Relaxed structures from a DFT study of these cases:
- an O vacancy near the interface of amorphous HfO2 on amorphous InGaZn4O7
- an O vacancy with added H near the interface of amorphous HfO2 on amorphous InGaZn4O7

They can include metastable forms and reference structures, such as a clean host or a free molecule. Learned potentials proposed many of the starting structures, and made any amorphous part.

A periodic cell (Ga11HHf40In11O156Zn44, charge +1), relaxed in r2SCAN:
263
Lattice="11 0 0 0 11 0 0 0 26.5684" pbc="T T T"
O 4.398 8.617 0.119
O 10.951 7.118 0.544
O 2.961 6.47 0.653
In 1.481 2.512 0.86
O 6.778 8.972 0.907
O 9.721 9.496 0.872
Zn 7.343 7.112 1.106
Zn 0.154 10.787 1.058
O 6.181 5.551 1.319
Zn 5.901 1.799 1.442
Zn 2.868 8.366 1.431
O 1.876 9.97 1.435
O 1.291 4.476 1.481
O 5.18 10.98 1.527
In 7.992 10.514 1.58
O 10.862 1.568 2.032
Zn 4.423 5.998 1.962
Zn 3.332 0.053 2.148
Zn 10.166 7.917 2.174
O 7.796 1.439 2.315
O 2.628 1.848 2.487
Zn 5.546 9.139 2.494
O 5.397 3.247 2.596
O 8.905 4.117 2.67
Zn 6.931 4.363 2.693
Ga 9.3 2.352 2.777
O 8.424 7.243 2.781
O 4.247 7.798 2.854
Zn 1.465 5.161 3.235
O 3.447 5.416 3.612
O 7.055 9.944 3.58
Zn 0.984 1.824 3.727
In 3.732 3.205 3.749
O 0.108 6.494 3.651
O 10.259 9.159 3.91
O 3.988 10.56 4.005
In 9.053 5.692 4.119
Zn 5.789 0.22 4.375
Zn 8.205 8.652 4.43
O 9.951 1.859 4.518
O 1.717 3.51 4.453
O 7.102 4.857 4.626
Ga 3.641 7.054 4.566
O 2.191 8.329 4.562
Zn 10.127 10.921 4.717
Ga 0.402 7.939 4.767
O 5.027 2.036 5.034
O 1.263 0.277 5.097
Ga 2.732 10.011 5.159
Zn 6.363 3.34 5.457
O 8.282 7.177 5.67
O 5.053 7.359 5.702
Zn 1.044 4.655 5.941
O 10.051 4.933 5.864
Zn 9.553 3.045 6.103
Zn 6.535 6.122 6.083
O 8.911 10.383 6.129
O 2.357 6.056 6.304
O 6.012 10.824 6.385
O 0.09 7.917 6.575
Ga 1.172 1.319 6.654
O 7.764 2.391 6.746
Zn 5.373 8.965 6.723
Zn 4.67 1.274 6.765
Ga 7.69 0.474 6.948
O 0.441 2.957 6.945
O 5.358 4.478 6.877
O 3.288 9.467 6.87
In 9.484 6.541 7.319
O 2.85 1.111 7.404
Zn 10.199 9.534 7.378
Zn 3.716 5.271 7.465
Zn 1.978 7.615 7.56
O 0.135 0.246 7.743
O 7.657 5.47 7.949
O 6.369 8.308 8.317
In 6.603 3.599 8.391
Ga 2.653 10.418 8.445
O 5.232 1.984 8.511
Zn 0.629 3.834 8.74
O 10.703 5.539 8.738
O 7.702 0.232 8.771
O 3.51 6.863 8.849
O 9.416 8.351 8.767
O 2.598 4.103 8.898
O 1.481 9.029 8.869
Zn 3.315 2.313 9.181
Zn 4.657 8.332 9.401
Ga 0.237 0.883 9.48
O 4.214 10.225 9.54
Zn 5.771 0.483 9.584
In 6.763 6.389 9.569
O 2.051 0.728 9.835
In 7.718 9.293 9.794
O 10.691 2.554 9.868
O 5.344 4.85 10.017
In 10.951 8.901 10.338
O 7.38 3.087 10.4
In 3.281 5.467 10.427
O 10.099 10.836 10.425
Zn 8.267 1.32 10.451
Ga 10.297 5.868 10.473
O 6.094 7.917 10.804
O 8.44 6.062 10.884
O 4.047 2.063 11.05
O 0.549 7.066 11.116
O 6.871 10.949 11.13
Zn 5.582 3.327 11.324
O 8.92 8.817 11.518
In 3.341 10.947 11.479
Zn 8.444 4.204 11.663
O 10.443 4.513 11.742
Zn 10.738 2.573 11.85
O 1.577 9.777 11.926
O 2.279 4.591 12.113
O 3.728 6.763 12.128
Zn 2.14 7.951 12.174
O 9.037 1.582 12.338
Zn 2.723 2.703 12.295
Zn 9.286 10.595 12.26
O 4.537 9.518 12.415
Zn 8.312 7.307 12.542
Ga 5.197 7.841 12.46
Zn 6.129 10.719 12.906
O 1.112 1.756 12.962
Zn 0.554 5.511 13.057
O 5.232 3.974 13.154
O 4.443 0.79 13.426
O 6.527 7.015 13.441
O 8.23 4.071 13.589
Zn 3.559 5.143 13.573
Zn 0.983 10.802 13.613
Ga 7.899 2.17 13.821
O 1.384 7.202 13.786
O 9.572 6.614 13.88
O 10.126 9.985 13.909
Zn 6.548 5.068 13.989
O 3.134 3.007 14.296
Zn 10.691 8.129 14.333
O 7.01 9.622 14.277
O 0.024 4.253 14.631
Hf 4.981 2.303 14.733
Zn 4.106 10.28 14.741
O 4.455 8.277 14.803
O 2.159 9.873 14.924
Hf 1.295 2.767 14.979
H 10.253 1.292 15.145
O 9.267 1.458 15.203
Hf 9.29 5.163 15.322
O 3.087 5.763 15.388
Hf 2.552 7.743 15.436
Hf 8.608 10.274 15.385
Hf 6.439 7.824 15.541
O 0.736 0.999 15.588
O 7.284 5.89 15.632
O 4.765 0.807 16.101
O 5.158 3.854 16.051
O 0.608 8.038 16.149
O 8.398 8.337 16.093
O 8.209 3.715 16.291
O 7.462 0.538 16.49
O 10.143 10.027 16.65
O 1.956 3.348 16.776
Hf 1.212 10.318 16.851
O 5.34 6.599 17.008
O 5.859 9.15 17.013
O 9.816 6.026 17.064
Hf 3.448 4.732 17.151
O 2.858 8.836 17.198
Hf 8.665 2.042 17.376
Hf 6.646 4.765 17.415
Hf 10.06 8.025 17.47
Hf 5.829 0.13 17.703
O 1.947 0.728 17.998
O 10.275 3.534 18.093
Hf 4.449 7.996 18.192
O 10.204 1.05 18.305
O 2.96 6.308 18.304
O 7.263 2.994 18.446
Hf 0.938 2.346 18.493
O 4.921 4.336 18.525
O 0.313 9.397 18.649
O 7.724 5.918 18.749
O 7.586 0.475 18.925
O 8.715 8.724 18.895
O 4.74 9.922 18.993
O 5.092 1.53 19.215
O 2.342 3.858 19.185
Hf 9.607 5.156 19.192
O 0.222 6.809 19.245
Hf 9.388 10.63 19.583
O 5.613 7.45 19.821
Hf 4.198 3.271 20.097
Hf 1.825 5.703 20.093
Hf 7.658 7.698 20.275
Hf 7.243 2.064 20.417
O 8.688 3.707 20.45
Hf 1.092 8.839 20.385
O 0.697 2.021 20.488
Hf 4.371 0.015 20.587
O 2.733 7.6 20.622
O 2.404 10.368 20.561
O 10.993 4.692 20.726
O 9.034 1.177 20.853
O 8.998 6.445 20.948
O 5.888 3.477 21.13
O 10.895 10.391 21.058
O 3.366 1.711 21.219
O 3.549 5.018 21.197
O 8.364 9.554 21.267
O 6.203 0.523 21.406
Hf 10.104 2.787 21.55
Hf 4.691 7.405 21.674
Hf 1.608 0.759 21.876
O 4.709 9.475 21.904
O 10.975 8.021 22.04
O 6.716 8.01 22.142
O 1.395 5.957 22.318
Hf 10.2 5.933 22.503
O 5.741 5.919 22.636
O 7.771 2.529 22.665
Hf 6.609 10.048 22.715
Hf 9.896 9.89 22.849
O 10.85 1.183 22.94
O 1.697 3.236 22.928
Hf 6.523 4.103 23.01
O 1.65 9.754 23.012
Hf 2.915 4.672 23.14
O 10.286 3.972 23.199
O 3.568 7.31 23.364
O 8.263 5.501 23.455
Hf 1.544 7.735 23.457
O 4.602 3.511 23.647
O 8.29 10.9 23.559
O 2.372 1.01 23.814
O 8.851 8.273 23.76
Hf 7.109 7.102 24.095
O 5.72 0.611 24.227
Hf 0.525 2.477 24.508
O 10.952 6.742 24.461
O 6.072 8.912 24.497
Hf 7.743 1.519 24.651
O 10.782 9.695 24.737
Hf 4.065 1.901 24.87
Zn 9.131 4.157 24.909
O 2.446 5.685 24.851
O 7.183 3.588 24.989
Hf 1.85 10.44 25.032
O 9.537 2.107 25.095
O 5.604 6.119 25.246
O 2.14 8.416 25.289
Hf 3.908 7.157 25.468
O 2.387 2.939 25.589
Hf 9.855 8.114 25.642
O 10.97 4.125 25.737
O 3.67 0.045 25.787
O 8.187 7.028 25.905
O 0.811 0.897 26.058
Hf 5.563 10.192 26.064
O 7.287 0.394 26.312
Zn 5.91 4.41 26.28
O 5.109 2.615 26.396
Hf 1.095 5.642 26.414

A periodic cell (Ga11HHf40In11O156Zn44, charge +3), relaxed in HSE06:
263
Lattice="11 0 0 0 11 0 0 0 26.5684" pbc="T T T"
O 4.379 8.598 0.128
O 10.932 7.097 0.537
O 2.932 6.469 0.665
In 1.466 2.494 0.841
O 6.763 8.924 0.89
O 9.71 9.472 0.853
Zn 0.154 10.762 1.031
Zn 7.321 7.059 1.074
O 6.15 5.502 1.324
Zn 5.93 1.744 1.385
Zn 2.823 8.349 1.399
O 1.317 4.446 1.464
O 1.836 9.936 1.517
O 5.178 10.942 1.486
In 7.978 10.454 1.553
O 10.874 1.533 2.01
Zn 4.402 5.998 1.96
Zn 3.329 0.041 2.083
Zn 10.185 7.908 2.159
O 7.806 1.357 2.317
O 2.619 1.816 2.447
Zn 5.514 9.127 2.468
O 5.421 3.117 2.626
O 8.906 4.039 2.588
Ga 9.307 2.281 2.739
Zn 6.917 4.275 2.652
O 8.45 7.176 2.744
O 4.2 7.793 2.854
Zn 1.514 5.139 3.196
O 7.071 9.873 3.545
O 3.475 5.389 3.634
O 0.149 6.468 3.635
Zn 0.991 1.759 3.711
In 3.737 3.131 3.716
O 10.272 9.119 3.901
O 4.028 10.543 3.918
In 9.075 5.597 4
Zn 5.828 0.217 4.313
Zn 8.223 8.549 4.341
O 1.737 3.451 4.381
O 9.957 1.784 4.486
Ga 3.62 7.064 4.532
O 7.139 4.719 4.578
O 2.204 8.344 4.741
Zn 10.122 10.863 4.739
Ga 0.414 7.905 4.754
O 4.958 2.003 5.101
Ga 2.79 10.062 5.115
O 1.312 0.297 5.2
Zn 6.336 3.267 5.505
O 8.217 7.073 5.617
O 10.05 4.838 5.736
O 5.007 7.335 5.698
Zn 1.059 4.557 5.826
Zn 6.486 6.081 5.851
Zn 9.572 2.958 6.06
O 9.03 10.3 6.227
O 2.31 5.942 6.294
O 6.18 10.777 6.274
O 10.951 7.791 6.52
Zn 5.513 8.954 6.608
Zn 4.601 1 6.727
Ga 1.147 1.326 6.755
O 7.842 2.303 6.789
O 3.654 9.941 6.766
Ga 7.777 0.404 6.949
O 0.439 2.987 6.945
O 5.549 4.571 6.921
In 9.486 6.343 7.142
Zn 3.815 5.297 7.347
Zn 10.368 9.47 7.432
O 2.769 1.209 7.652
Zn 1.656 7.187 7.703
O 10.979 0.382 7.845
O 7.962 5.285 8.155
O 6.457 8.168 8.247
O 5.351 1.917 8.361
In 6.738 3.51 8.401
Ga 2.73 10.395 8.391
O 1.518 8.987 8.473
Zn 0.807 4.069 8.609
O 0.006 5.872 8.643
O 7.62 0.021 8.785
O 2.77 4.146 8.78
O 3.49 6.79 8.792
O 9.721 8.445 9.048
Zn 3.557 2.438 9.073
Zn 4.639 8.252 9.244
Zn 5.721 0.399 9.491
Ga 0.239 1.084 9.529
In 6.765 6.247 9.518
In 7.833 9.075 9.575
O 4.22 10.133 9.552
O 0.162 2.802 9.897
O 1.784 0.169 9.951
O 5.517 4.626 10.036
In 0.453 9.381 10.246
Zn 8.299 1.156 10.304
O 7.732 3.007 10.335
In 3.542 5.371 10.344
Ga 10.302 6.421 10.281
O 10 0.114 10.566
O 5.818 7.638 10.677
O 8.468 6.321 10.823
O 4.01 1.842 10.894
O 6.573 0.672 11.236
O 0.373 7.587 11.192
Zn 6.058 2.572 11.495
Zn 8.665 4.336 11.454
O 10.54 4.959 11.497
In 3.462 10.882 11.535
O 8.025 9.159 11.634
Zn 0.641 3.35 11.662
O 2.387 4.332 11.853
O 3.517 6.687 12.077
O 1.722 9.826 12.131
Zn 1.97 7.92 12.34
Zn 9.332 10.472 12.277
Zn 3.451 2.824 12.409
Ga 5.084 7.623 12.362
Zn 8.127 7.393 12.542
O 4.682 9.403 12.469
Zn 6.503 10.315 12.609
O 10.994 2.262 13.112
O 5.426 3.268 13.227
Zn 10.947 5.671 13.216
O 8.332 3.904 13.368
O 6.374 6.798 13.359
O 4.123 0.683 13.537
O 8.409 0.714 13.501
Zn 2.748 5.388 13.489
Ga 9.209 2.33 13.822
O 10.191 9.754 13.823
Zn 1.007 10.585 13.8
Zn 6.527 4.76 13.919
O 9.382 6.696 13.914
O 1.341 6.952 13.878
O 2.74 2.91 14.241
O 6.937 9.47 14.286
Zn 4.004 9.908 14.422
Zn 10.72 8.041 14.48
O 10.897 4.5 14.802
Hf 4.515 2.223 14.879
O 4.361 8.02 14.957
O 2.131 9.44 14.975
Hf 0.845 2.654 15.054
Hf 8.564 10.337 15.182
O 2.947 5.528 15.34
O 1.19 0.715 15.382
Hf 9.18 5.295 15.529
O 7.154 5.794 15.496
Hf 6.391 7.761 15.468
O 9.85 2.057 15.562
Hf 2.509 7.488 15.802
O 8.378 8.338 16.016
O 4.971 3.837 16.063
O 7.529 0.69 16.295
O 8.121 3.814 16.344
O 0.549 7.953 16.293
O 4.585 0.945 16.376
O 10.12 10.068 16.476
O 1.751 3.23 16.803
Hf 1.206 10.191 16.786
O 5.855 9.255 16.892
Hf 3.279 4.617 17.121
O 5.607 6.71 17.115
O 9.673 6.128 17.256
O 2.831 8.994 17.35
Hf 8.709 2.102 17.351
Hf 6.529 4.798 17.443
Hf 9.856 8.168 17.427
Hf 5.914 0.179 17.65
H 2.854 0.996 17.554
O 3.017 6.532 17.67
O 2.007 0.771 17.976
Hf 4.554 8.126 18.108
O 10.206 3.606 18.212
O 10.274 1.068 18.286
O 7.229 3.036 18.438
O 4.782 4.399 18.52
Hf 0.8 2.449 18.579
O 0.153 9.459 18.633
O 7.651 0.545 18.805
O 7.594 5.9 18.869
O 8.571 8.784 18.875
O 4.877 9.996 18.972
O 5.111 1.579 19.24
O 2.251 3.997 19.162
Hf 9.444 5.187 19.33
O 0.348 6.877 19.432
Hf 9.384 10.646 19.593
O 5.535 7.518 19.824
Hf 4.165 3.307 20.122
Hf 7.58 7.728 20.291
Hf 1.052 8.766 20.323
Hf 7.185 2.075 20.356
Hf 1.668 5.647 20.361
O 0.621 2.068 20.542
O 8.588 3.724 20.511
O 2.385 10.335 20.502
Hf 4.348 0.029 20.556
O 2.692 7.514 20.656
O 8.988 1.193 20.811
O 10.859 4.707 20.849
O 8.967 6.514 20.97
O 3.288 1.714 21.137
O 5.852 3.468 21.136
O 10.885 10.36 21.055
O 3.495 4.963 21.267
O 8.354 9.558 21.252
O 6.182 0.523 21.377
Hf 9.986 2.776 21.651
Hf 4.639 7.421 21.68
Hf 1.563 0.717 21.845
O 4.664 9.494 21.894
O 10.981 8.003 22.049
O 6.67 8.034 22.144
O 1.351 5.908 22.419
O 5.718 5.916 22.624
Hf 10.1 5.969 22.608
O 7.795 2.515 22.675
Hf 6.546 10.075 22.721
Hf 9.864 9.827 22.827
O 10.825 1.171 22.939
O 1.674 3.243 22.963
Hf 6.528 4.096 23.002
O 1.655 9.739 22.993
Hf 2.926 4.631 23.221
O 10.238 3.978 23.278
O 8.2 5.479 23.431
O 3.537 7.287 23.378
Hf 1.525 7.735 23.468
O 8.267 10.833 23.578
O 4.613 3.481 23.658
O 8.88 8.157 23.706
O 2.371 0.992 23.765
Hf 7.064 7.091 24.078
O 5.718 0.575 24.203
Hf 0.521 2.453 24.511
O 10.952 6.711 24.498
O 6.047 8.886 24.489
Hf 7.743 1.48 24.651
O 10.778 9.631 24.7
Hf 4.056 1.866 24.863
O 2.452 5.663 24.901
O 7.187 3.562 24.986
Zn 9.123 4.081 24.988
Hf 1.841 10.43 24.98
O 9.529 2.052 25.114
O 5.578 6.1 25.24
O 2.135 8.415 25.286
Hf 3.887 7.145 25.475
O 2.392 2.9 25.575
Hf 9.837 8.084 25.642
O 3.657 0.012 25.755
O 10.975 4.066 25.786
O 8.167 7.005 25.876
O 0.819 0.866 26.035
Hf 5.55 10.156 26.06
O 7.264 0.37 26.31
Zn 5.888 4.385 26.254
O 5.108 2.583 26.374
Hf 1.079 5.618 26.419

A periodic cell (Ga11HHf40In11O156Zn44, charge +2, net moment 1 μB), relaxed in HSE06:
263
Lattice="11 0 0 0 11 0 0 0 26.5684" pbc="T T T"
O 4.422 8.661 0.016
O 2.976 6.499 0.579
O 10.966 7.167 0.564
In 1.481 2.608 0.819
O 6.78 9.002 0.876
O 9.706 9.536 0.928
Zn 0.096 10.88 1.008
Zn 7.327 7.135 1.098
O 1.888 10.059 1.145
O 6.157 5.578 1.312
Zn 2.857 8.427 1.27
Zn 5.888 1.849 1.431
O 1.317 4.553 1.442
O 5.191 0.021 1.474
In 7.961 10.547 1.569
Zn 4.377 6.001 1.91
Zn 3.317 0.12 2.018
O 10.84 1.645 1.995
Zn 10.135 7.93 2.2
O 7.775 1.466 2.28
O 2.6 1.894 2.431
Zn 5.529 9.208 2.431
O 5.343 3.275 2.6
O 8.847 4.141 2.688
Zn 6.872 4.395 2.708
O 4.215 7.861 2.727
Ga 9.266 2.385 2.752
O 8.392 7.25 2.796
Zn 1.439 5.193 3.22
O 3.418 5.481 3.606
O 7.018 9.966 3.568
Zn 0.952 1.852 3.678
In 3.684 3.229 3.734
O 0.054 6.468 3.69
O 10.252 9.139 3.938
O 3.925 10.561 3.889
In 8.986 5.696 4.135
Zn 5.707 0.218 4.365
O 1.682 3.529 4.423
Ga 3.693 7.173 4.408
Zn 8.155 8.639 4.407
O 9.903 1.858 4.482
O 7.028 4.861 4.642
O 2.164 8.311 4.56
Zn 10.086 10.924 4.682
Ga 0.377 7.902 4.796
O 1.236 0.302 5.037
O 4.943 2.059 5.035
Ga 2.692 10.031 5.079
Zn 6.288 3.351 5.494
O 5.008 7.4 5.643
O 8.201 7.17 5.69
Zn 0.913 4.59 5.93
O 9.93 4.9 5.873
Zn 9.463 3.006 6.08
Zn 6.447 6.128 6.078
O 8.865 10.418 6.1
O 5.956 10.842 6.364
O 2.152 5.911 6.519
Ga 1.131 1.304 6.61
O 10.995 7.867 6.581
Zn 5.31 8.977 6.736
Zn 4.607 1.284 6.769
O 7.679 2.389 6.759
O 3.301 9.574 6.772
Ga 7.628 0.479 6.918
O 0.34 2.897 6.945
O 5.307 4.482 6.934
In 9.382 6.49 7.327
Zn 10.098 9.495 7.312
O 2.788 1.142 7.386
Zn 3.625 5.193 7.505
O 0.18 0.137 7.696
Zn 1.764 7.407 7.703
O 7.582 5.455 8.057
O 6.299 8.277 8.345
Ga 2.573 10.378 8.321
In 6.535 3.589 8.445
O 5.162 1.97 8.558
O 7.661 0.193 8.726
Zn 0.577 3.815 8.729
O 10.645 5.526 8.739
O 9.359 8.334 8.741
O 3.463 6.775 8.916
O 1.482 8.956 8.868
O 2.539 4.014 9.024
Zn 3.27 2.237 9.238
Ga 0.178 0.839 9.403
Zn 4.587 8.265 9.407
O 4.152 10.171 9.443
Zn 5.741 0.41 9.519
In 6.675 6.362 9.671
O 1.987 0.678 9.767
O 10.613 2.492 9.819
In 7.676 9.253 9.758
O 5.31 4.77 10.122
In 10.887 8.864 10.27
Zn 8.25 1.272 10.433
O 7.318 3.011 10.442
O 10.067 10.81 10.39
In 3.274 5.404 10.482
Ga 10.229 5.833 10.475
O 8.388 6.033 10.91
O 5.976 7.917 10.861
O 6.876 10.895 11.048
O 0.465 7.05 11.082
O 3.995 1.842 11.223
In 3.213 10.777 11.275
Zn 5.527 3.212 11.418
O 8.89 8.792 11.473
Zn 8.385 4.173 11.648
O 10.401 4.454 11.71
Zn 10.702 2.513 11.785
O 1.522 9.704 11.896
O 3.675 6.775 12.141
Zn 2.005 7.85 12.146
O 2.276 4.543 12.166
Zn 2.644 2.649 12.334
Zn 9.337 10.523 12.252
O 9.022 1.504 12.39
O 4.52 9.662 12.46
Zn 8.286 7.314 12.552
Ga 5.109 7.867 12.579
Zn 6.339 10.593 12.829
O 1.018 1.707 12.952
Zn 0.496 5.399 13.09
O 5.16 3.924 13.239
O 6.531 7.001 13.434
O 8.178 4.077 13.581
Zn 3.522 5.166 13.59
Zn 1.027 10.761 13.661
O 1.389 7.088 13.799
O 9.578 6.591 13.855
O 10.215 9.9 13.889
O 5.309 0.696 14.036
Ga 8.286 2.253 13.996
Zn 6.488 5.071 14.042
O 7.278 9.564 14.218
O 2.998 2.755 14.334
Zn 10.735 8.039 14.359
Zn 4.168 10.158 14.466
O 10.923 4.17 14.616
O 4.542 8.16 14.644
O 2.3 9.763 14.823
Hf 4.826 2.41 14.946
Hf 1.117 2.594 15.009
O 9.353 1.5 15.344
Hf 9.283 5.202 15.338
H 6.699 0.586 15.422
O 3.072 5.726 15.418
Hf 2.596 7.711 15.405
Hf 8.854 10.278 15.377
Hf 6.549 7.888 15.534
O 0.948 0.774 15.589
O 7.32 5.945 15.633
O 5.16 4.07 16.045
O 0.678 8.026 16.149
O 8.493 8.373 16.135
O 7.249 0.504 16.23
O 8.169 3.748 16.248
O 4.671 1.265 16.549
O 1.867 3.312 16.746
O 10.25 10 16.728
O 5.795 9.259 16.925
Hf 1.348 10.27 16.904
O 5.453 6.713 17.029
O 9.842 6.019 17.062
O 2.94 8.824 17.136
Hf 3.37 4.715 17.204
Hf 8.763 2.134 17.376
Hf 6.644 4.837 17.418
Hf 10.168 7.993 17.534
Hf 5.788 0.218 17.771
O 1.987 0.704 18.092
O 10.233 3.507 18.078
Hf 4.519 8.055 18.171
O 10.277 1.05 18.288
O 2.982 6.34 18.305
O 7.305 3.081 18.424
Hf 0.961 2.318 18.503
O 4.912 4.362 18.511
O 7.69 0.56 18.686
O 0.46 9.335 18.688
O 7.753 5.992 18.757
O 8.797 8.755 18.899
O 4.736 9.992 19.022
O 2.359 3.897 19.131
Hf 9.607 5.171 19.198
O 0.199 6.736 19.175
O 5.218 1.589 19.34
Hf 9.426 10.667 19.575
O 5.647 7.524 19.824
Hf 4.219 3.329 20.114
Hf 1.821 5.738 20.089
Hf 7.708 7.721 20.254
Hf 7.241 2.142 20.379
O 0.7 2.067 20.497
O 8.693 3.754 20.457
Hf 1.174 8.944 20.481
Hf 4.436 0.075 20.656
O 0.001 4.706 20.725
O 2.74 7.613 20.659
O 2.472 10.435 20.695
O 9.021 1.232 20.773
O 9.035 6.465 20.937
O 5.919 3.555 21.119
O 10.91 10.457 21.053
O 3.411 1.773 21.231
O 3.512 4.986 21.212
O 8.403 9.595 21.245
O 6.305 0.538 21.386
Hf 10.089 2.816 21.556
Hf 4.743 7.468 21.685
Hf 1.63 0.871 21.923
O 4.804 9.519 21.918
O 0.008 8.027 22.033
O 6.789 8.012 22.123
O 1.403 5.953 22.321
Hf 10.214 5.96 22.497
O 7.8 2.585 22.642
O 5.742 5.966 22.637
Hf 6.745 10.047 22.665
O 10.836 1.211 22.95
O 1.669 3.152 22.867
Hf 10.012 9.931 22.902
Hf 6.537 4.155 23.004
Hf 2.867 4.609 23.131
O 1.501 9.776 23.057
O 10.3 4.008 23.199
O 8.282 5.544 23.442
O 3.604 7.445 23.359
Hf 1.57 7.73 23.466
O 8.365 10.949 23.539
O 4.602 3.543 23.618
O 2.404 0.983 23.841
O 8.905 8.329 23.773
Hf 7.16 7.15 24.104
O 5.755 0.684 24.222
Hf 0.496 2.507 24.519
O 10.969 6.784 24.48
O 6.167 8.971 24.454
Hf 7.755 1.548 24.621
O 2.447 5.75 24.771
Hf 4.086 1.932 24.861
Zn 9.133 4.198 24.91
O 10.764 9.791 24.852
O 7.186 3.62 24.965
O 9.533 2.17 25.114
Hf 1.861 10.462 25.123
O 5.649 6.163 25.23
O 2.125 8.421 25.294
Hf 3.945 7.177 25.411
O 2.393 3.017 25.517
O 10.986 4.176 25.731
Hf 9.872 8.166 25.674
O 3.714 0.099 25.78
O 8.216 7.062 25.912
Hf 5.606 10.239 26.009
O 0.821 0.999 26.052
O 7.328 0.414 26.278
Zn 5.926 4.445 26.262
O 5.101 2.669 26.39
Hf 1.103 5.715 26.366
